Relaxed structures from a DFT study of BF3 adsorbed on bare Cu2O(111)

They can include metastable forms and reference structures, such as a clean host or a free molecule. Learned potentials proposed many of the starting structures, and made any amorphous part.

A slab (BCu64F3O32), relaxed in r2SCAN+rVV10 with the first 48 atoms held:
100
Lattice="11.9648 0 0 -5.9824 10.3618 0 0 0 26" pbc="T T F"
O 3.5 1.739 5
O 9.482 1.739 5
O 0.509 6.92 5
O 6.491 6.92 5
Cu -1.04 2.603 5.627
Cu 4.942 2.603 5.627
Cu -4.031 7.784 5.627
Cu 1.951 7.784 5.627
Cu 3.378 0.077 5.687
Cu 9.361 0.077 5.687
Cu 2.124 2.662 5.716
Cu 8.107 2.662 5.716
Cu 0.387 5.258 5.687
Cu 6.369 5.258 5.687
Cu -0.867 7.843 5.716
Cu 5.116 7.843 5.716
O 0.505 3.472 6.111
O 6.487 3.472 6.111
O -2.486 8.653 6.111
O 3.496 8.653 6.111
Cu -2.011 4.684 6.224
Cu 3.971 4.684 6.224
Cu -5.002 9.865 6.224
Cu 0.98 9.865 6.224
O -0.15 0.395 7.472
O 5.833 0.395 7.472
O -3.141 5.576 7.472
O 2.841 5.576 7.472
Cu 0.05 3.676 7.914
Cu 6.032 3.676 7.914
Cu -2.941 8.857 7.914
Cu 3.041 8.857 7.914
Cu 1.334 1.229 8.211
Cu 4.325 1.218 8.158
Cu 7.316 1.229 8.211
Cu 10.307 1.218 8.158
Cu -1.658 6.41 8.211
Cu 1.334 6.399 8.158
Cu 4.325 6.41 8.211
Cu 7.316 6.399 8.158
Cu 2.772 3.872 8.253
Cu 8.754 3.872 8.253
Cu -0.219 9.053 8.253
Cu 5.763 9.053 8.253
O 2.842 2.11 8.836
O 8.824 2.11 8.836
O -0.149 7.291 8.836
O 5.833 7.291 8.836
O -0.202 3.677 9.75
O 5.716 3.888 9.737
O -3.279 8.943 9.739
O 2.711 9.088 9.733
Cu 1.246 4.707 10.297
Cu 7.304 4.698 10.293
Cu -1.772 9.906 10.258
Cu 5.689 2.178 10.444
Cu 4.225 4.782 10.371
Cu -3.186 7.213 10.397
Cu 2.707 7.367 10.416
Cu 1.222 9.972 10.389
Cu -0.2 1.969 10.484
Cu -1.667 4.555 10.453
Cu -4.759 9.748 10.51
Cu 4.24 9.853 10.468
Cu 2.776 1.818 10.66
Cu 8.641 2.209 10.651
Cu -0.175 7.045 10.669
Cu 5.691 7.202 10.662
O 5.681 0.432 11.035
O 2.71 5.631 11.022
O -3.129 5.489 11.058
O 11.732 0.269 11.244
Cu 2.527 4.37 12.429
Cu -0.645 9.588 12.445
O 2.798 1.381 12.473
O 8.452 2.298 12.479
O -0.123 6.712 12.504
O 5.488 7.12 12.495
Cu 8.392 0.455 12.623
Cu 7.805 5.336 12.647
Cu 3.946 8.127 12.587
Cu 10.207 2.767 12.823
Cu 1.301 2.356 12.935
Cu 0.001 4.899 12.861
Cu 7.182 7.72 12.911
Cu 1.166 7.952 12.903
Cu -3.112 9.954 12.91
Cu 11.02 0.141 12.953
Cu 4.092 2.599 12.952
Cu 6.867 3.086 12.957
Cu 5.402 5.348 12.987
Cu -1.701 7.533 12.987
O 2.533 9.1 13.399
O -0.153 3.224 13.512
O -3.214 8.285 13.589
O 5.323 3.686 13.667
F 4.275 10.078 14.678
B 2.976 9.331 14.819
F 3.245 8.144 15.424
F 2.102 10.145 15.46

A slab (BCu64F3O32), relaxed in r2SCAN+rVV10 with the first 48 atoms held:
100
Lattice="11.9648 0 0 -5.9824 10.3618 0 0 0 26" pbc="T T F"
O 3.5 1.739 5
O 9.482 1.739 5
O 0.509 6.92 5
O 6.491 6.92 5
Cu -1.04 2.603 5.627
Cu 4.942 2.603 5.627
Cu -4.031 7.784 5.627
Cu 1.951 7.784 5.627
Cu 3.378 0.077 5.687
Cu 9.361 0.077 5.687
Cu 2.124 2.662 5.716
Cu 8.107 2.662 5.716
Cu 0.387 5.258 5.687
Cu 6.369 5.258 5.687
Cu -0.867 7.843 5.716
Cu 5.116 7.843 5.716
O 0.505 3.472 6.111
O 6.487 3.472 6.111
O -2.486 8.653 6.111
O 3.496 8.653 6.111
Cu -2.011 4.684 6.224
Cu 3.971 4.684 6.224
Cu -5.002 9.865 6.224
Cu 0.98 9.865 6.224
O -0.15 0.395 7.472
O 5.833 0.395 7.472
O -3.141 5.576 7.472
O 2.841 5.576 7.472
Cu 0.05 3.676 7.914
Cu 6.032 3.676 7.914
Cu -2.941 8.857 7.914
Cu 3.041 8.857 7.914
Cu 1.334 1.229 8.211
Cu 4.325 1.218 8.158
Cu 7.316 1.229 8.211
Cu 10.307 1.218 8.158
Cu -1.658 6.41 8.211
Cu 1.334 6.399 8.158
Cu 4.325 6.41 8.211
Cu 7.316 6.399 8.158
Cu 2.772 3.872 8.253
Cu 8.754 3.872 8.253
Cu -0.219 9.053 8.253
Cu 5.763 9.053 8.253
O 2.842 2.11 8.836
O 8.824 2.11 8.836
O -0.149 7.291 8.836
O 5.833 7.291 8.836
O 5.7 3.94 9.728
O -3.245 8.912 9.746
O 2.68 9.114 9.719
O -0.162 3.674 9.765
Cu 1.276 4.69 10.349
Cu 7.302 4.69 10.304
Cu -1.764 9.903 10.278
Cu 5.683 2.229 10.436
Cu 4.219 4.838 10.377
Cu -3.141 7.179 10.397
Cu 2.683 7.412 10.441
Cu 4.22 9.861 10.433
Cu 1.205 10.021 10.381
Cu -0.183 1.954 10.454
Cu -1.643 4.516 10.471
Cu -4.721 9.742 10.495
Cu 8.545 2.154 10.644
Cu 2.854 1.842 10.655
Cu -0.18 7.033 10.668
Cu 5.632 7.341 10.665
O 5.659 0.488 11.022
O 2.703 5.674 11.042
O -3.111 5.447 11.053
O 11.737 0.245 11.17
Cu -0.539 9.614 12.439
O 2.961 1.51 12.479
O 8.347 2.278 12.471
Cu 2.587 4.551 12.546
O -0.142 6.672 12.503
O 5.422 7.434 12.505
Cu 10.108 2.855 12.588
Cu 7.759 5.576 12.596
Cu 8.388 0.457 12.814
Cu 3.892 8.406 12.835
Cu 11.131 0.433 12.927
Cu 1.419 2.425 12.865
Cu 4.179 2.804 12.946
Cu 6.851 3.256 12.9
Cu -0.003 4.884 12.898
Cu -1.702 7.567 12.943
Cu 1.144 7.947 12.875
Cu 7.157 7.93 12.886
Cu -3.02 10.065 12.871
Cu 5.379 5.65 12.978
O 2.361 9.133 13.448
O -0.196 3.126 13.479
O -3.191 8.39 13.524
O 5.357 3.974 13.624
F 11.203 1.201 14.728
B -0.419 2.637 14.893
F -1.492 3.274 15.433
F 0.743 2.718 15.594

A slab (BCu64F3O32), relaxed in r2SCAN+rVV10 with the first 48 atoms held:
100
Lattice="11.9648 0 0 -5.9824 10.3618 0 0 0 26" pbc="T T F"
O 3.5 1.739 5
O 9.482 1.739 5
O 0.509 6.92 5
O 6.491 6.92 5
Cu -1.04 2.603 5.627
Cu 4.942 2.603 5.627
Cu -4.031 7.784 5.627
Cu 1.951 7.784 5.627
Cu 3.378 0.077 5.687
Cu 9.361 0.077 5.687
Cu 2.124 2.662 5.716
Cu 8.107 2.662 5.716
Cu 0.387 5.258 5.687
Cu 6.369 5.258 5.687
Cu -0.867 7.843 5.716
Cu 5.116 7.843 5.716
O 0.505 3.472 6.111
O 6.487 3.472 6.111
O -2.486 8.653 6.111
O 3.496 8.653 6.111
Cu -2.011 4.684 6.224
Cu 3.971 4.684 6.224
Cu -5.002 9.865 6.224
Cu 0.98 9.865 6.224
O -0.15 0.395 7.472
O 5.833 0.395 7.472
O -3.141 5.576 7.472
O 2.841 5.576 7.472
Cu 0.05 3.676 7.914
Cu 6.032 3.676 7.914
Cu -2.941 8.857 7.914
Cu 3.041 8.857 7.914
Cu 1.334 1.229 8.211
Cu 4.325 1.218 8.158
Cu 7.316 1.229 8.211
Cu 10.307 1.218 8.158
Cu -1.658 6.41 8.211
Cu 1.334 6.399 8.158
Cu 4.325 6.41 8.211
Cu 7.316 6.399 8.158
Cu 2.772 3.872 8.253
Cu 8.754 3.872 8.253
Cu -0.219 9.053 8.253
Cu 5.763 9.053 8.253
O 2.842 2.11 8.836
O 8.824 2.11 8.836
O -0.149 7.291 8.836
O 5.833 7.291 8.836
O 5.725 3.786 9.729
O -3.248 8.921 9.737
O 2.738 8.966 9.743
O -0.212 3.791 9.754
Cu 7.262 4.702 10.246
Cu 4.229 4.742 10.266
Cu -4.714 9.898 10.318
Cu 1.214 9.878 10.296
Cu -0.216 2.066 10.442
Cu 5.724 2.056 10.401
Cu 1.265 4.686 10.442
Cu -1.745 9.763 10.433
Cu 4.245 9.86 10.35
Cu -1.69 4.657 10.459
Cu -3.219 7.206 10.459
Cu 2.792 7.252 10.463
Cu 2.774 1.836 10.662
Cu 8.814 1.856 10.668
Cu 5.778 6.936 10.666
Cu -0.143 7.238 10.667
O 5.698 0.337 11.085
O 11.718 0.334 11.077
O 2.765 5.53 11.14
O 8.749 5.472 11.108
Cu 5.87 9.232 12.291
Cu 8.298 4.149 12.388
Cu 3.213 4.18 12.404
O 5.759 6.256 12.431
O 2.678 1.414 12.475
O 8.895 1.451 12.492
O -0.101 7.189 12.508
Cu 10.289 2.627 12.744
Cu -0.137 5.357 12.684
Cu 0.501 9.998 12.673
Cu 1.295 2.589 12.759
Cu -1.781 7.87 12.819
Cu -3.493 9.976 12.842
Cu 7.188 7.329 12.902
Cu 4.259 2.156 13.035
Cu 5.774 4.476 12.953
Cu 4.408 7.401 12.954
Cu 1.521 7.849 13.032
Cu 2.979 10.044 13.003
Cu 7.285 2.122 13.067
O -0.179 3.598 13.293
O -3.399 8.303 13.489
O 5.774 2.833 13.721
O 3.104 8.384 13.694
B -0.191 3.629 14.849
F -1.426 3.128 15.227
F -0.013 4.949 15.213
F 0.855 2.816 15.251

A slab (BCu64F3O32), relaxed in r2SCAN+rVV10 with the first 48 atoms held:
100
Lattice="11.9648 0 0 -5.9824 10.3618 0 0 0 26" pbc="T T F"
O 3.5 1.739 5
O 9.482 1.739 5
O 0.509 6.92 5
O 6.491 6.92 5
Cu -1.04 2.603 5.627
Cu 4.942 2.603 5.627
Cu -4.031 7.784 5.627
Cu 1.951 7.784 5.627
Cu 3.378 0.077 5.687
Cu 9.361 0.077 5.687
Cu 2.124 2.662 5.716
Cu 8.107 2.662 5.716
Cu 0.387 5.258 5.687
Cu 6.369 5.258 5.687
Cu -0.867 7.843 5.716
Cu 5.116 7.843 5.716
O 0.505 3.472 6.111
O 6.487 3.472 6.111
O -2.486 8.653 6.111
O 3.496 8.653 6.111
Cu -2.011 4.684 6.224
Cu 3.971 4.684 6.224
Cu -5.002 9.865 6.224
Cu 0.98 9.865 6.224
O -0.15 0.395 7.472
O 5.833 0.395 7.472
O -3.141 5.576 7.472
O 2.841 5.576 7.472
Cu 0.05 3.676 7.914
Cu 6.032 3.676 7.914
Cu -2.941 8.857 7.914
Cu 3.041 8.857 7.914
Cu 1.334 1.229 8.211
Cu 4.325 1.218 8.158
Cu 7.316 1.229 8.211
Cu 10.307 1.218 8.158
Cu -1.658 6.41 8.211
Cu 1.334 6.399 8.158
Cu 4.325 6.41 8.211
Cu 7.316 6.399 8.158
Cu 2.772 3.872 8.253
Cu 8.754 3.872 8.253
Cu -0.219 9.053 8.253
Cu 5.763 9.053 8.253
O 2.842 2.11 8.836
O 8.824 2.11 8.836
O -0.149 7.291 8.836
O 5.833 7.291 8.836
O 5.609 3.968 9.702
O -3.206 9 9.749
O 2.64 9.027 9.723
O -0.215 3.795 9.751
Cu 4.232 9.84 10.244
Cu 7.223 4.695 10.273
Cu -1.701 9.962 10.294
Cu -0.191 2.055 10.385
Cu 5.64 2.271 10.438
Cu -1.714 4.649 10.421
Cu -3.179 7.253 10.363
Cu -4.712 9.823 10.443
Cu 1.196 9.975 10.395
Cu 1.229 4.718 10.475
Cu 4.135 4.814 10.461
Cu 2.607 7.347 10.51
Cu 2.796 1.952 10.656
Cu 8.579 2.267 10.668
Cu -0.326 7.261 10.66
Cu 5.526 7.437 10.658
O 11.712 0.322 11.022
O 8.742 5.517 11.012
O 5.726 0.542 11.063
O 2.658 5.644 11.243
Cu 10.461 0.672 12.393
Cu 7.521 6.012 12.377
O 2.746 1.804 12.488
O 8.254 2.554 12.488
O -0.536 7.198 12.492
O 5.097 7.743 12.454
Cu 1.123 2.687 12.602
Cu -0.439 5.362 12.601
Cu -0.933 10.113 12.655
Cu 4.027 3.093 12.823
Cu 6.74 3.562 12.843
Cu 9.972 3.049 12.894
Cu 5.183 5.96 12.927
Cu 6.8 8.25 12.939
Cu 0.822 8.374 12.908
Cu 3.586 8.705 12.891
Cu 2.633 0.039 12.964
Cu 8.171 0.779 12.981
Cu 2.169 5.108 12.952
Cu -2.115 8.012 12.977
O -0.309 3.645 13.389
O 5.217 4.267 13.505
O 2.096 9.454 13.582
O -3.604 8.758 13.656
F 1.397 4.676 14.675
B 0.128 3.879 14.81
F 0.447 2.698 15.4
F -0.779 4.649 15.463

A slab (BCu64F3O32), relaxed in r2SCAN+rVV10 with the first 48 atoms held:
100
Lattice="11.9648 0 0 -5.9824 10.3618 0 0 0 26" pbc="T T F"
O 3.5 1.739 5
O 9.482 1.739 5
O 0.509 6.92 5
O 6.491 6.92 5
Cu -1.04 2.603 5.627
Cu 4.942 2.603 5.627
Cu -4.031 7.784 5.627
Cu 1.951 7.784 5.627
Cu 3.378 0.077 5.687
Cu 9.361 0.077 5.687
Cu 2.124 2.662 5.716
Cu 8.107 2.662 5.716
Cu 0.387 5.258 5.687
Cu 6.369 5.258 5.687
Cu -0.867 7.843 5.716
Cu 5.116 7.843 5.716
O 0.505 3.472 6.111
O 6.487 3.472 6.111
O -2.486 8.653 6.111
O 3.496 8.653 6.111
Cu -2.011 4.684 6.224
Cu 3.971 4.684 6.224
Cu -5.002 9.865 6.224
Cu 0.98 9.865 6.224
O -0.15 0.395 7.472
O 5.833 0.395 7.472
O -3.141 5.576 7.472
O 2.841 5.576 7.472
Cu 0.05 3.676 7.914
Cu 6.032 3.676 7.914
Cu -2.941 8.857 7.914
Cu 3.041 8.857 7.914
Cu 1.334 1.229 8.211
Cu 4.325 1.218 8.158
Cu 7.316 1.229 8.211
Cu 10.307 1.218 8.158
Cu -1.658 6.41 8.211
Cu 1.334 6.399 8.158
Cu 4.325 6.41 8.211
Cu 7.316 6.399 8.158
Cu 2.772 3.872 8.253
Cu 8.754 3.872 8.253
Cu -0.219 9.053 8.253
Cu 5.763 9.053 8.253
O 2.842 2.11 8.836
O 8.824 2.11 8.836
O -0.149 7.291 8.836
O 5.833 7.291 8.836
O -0.253 3.731 9.746
O 5.673 3.933 9.72
O 2.709 9.12 9.728
O -3.153 8.855 9.764
Cu 1.229 4.722 10.279
Cu -1.715 9.872 10.348
Cu 4.311 9.871 10.304
Cu -0.15 1.998 10.396
Cu 5.675 2.231 10.442
Cu 7.214 4.68 10.433
Cu 4.197 4.839 10.381
Cu 2.693 7.409 10.436
Cu 1.228 10.019 10.377
Cu -1.729 4.561 10.495
Cu -3.174 7.135 10.453
Cu -4.634 9.698 10.47
Cu 5.553 7.334 10.644
Cu 2.813 1.852 10.669
Cu 8.623 2.16 10.665
Cu -0.135 7.023 10.655
O 5.694 0.493 11.042
O 2.669 5.668 11.022
O -0.12 0.266 11.054
O 8.748 5.427 11.17
Cu 2.455 4.433 12.439
O 2.853 1.49 12.504
O 8.414 2.253 12.505
O -0.028 6.689 12.479
O 5.355 7.458 12.471
Cu -0.403 9.726 12.543
Cu 10.751 0.393 12.596
Cu 7.117 8.035 12.588
Cu 6.885 3.225 12.838
Cu 5.397 5.638 12.817
Cu 1.293 2.385 12.942
Cu 10.149 2.747 12.885
Cu 4.138 2.765 12.876
Cu -0.026 4.881 12.869
Cu 8.129 5.613 12.924
Cu -1.571 7.601 12.865
Cu 1.191 7.982 12.947
Cu 3.86 8.436 12.902
Cu -2.992 10.063 12.895
Cu 8.37 0.469 12.979
O -0.198 3.207 13.522
O 5.354 3.952 13.453
O -3.186 8.304 13.475
O 2.366 9.154 13.625
F 8.213 6.382 14.727
B -3.412 7.819 14.89
F -4.486 8.457 15.424
F -2.252 7.903 15.594
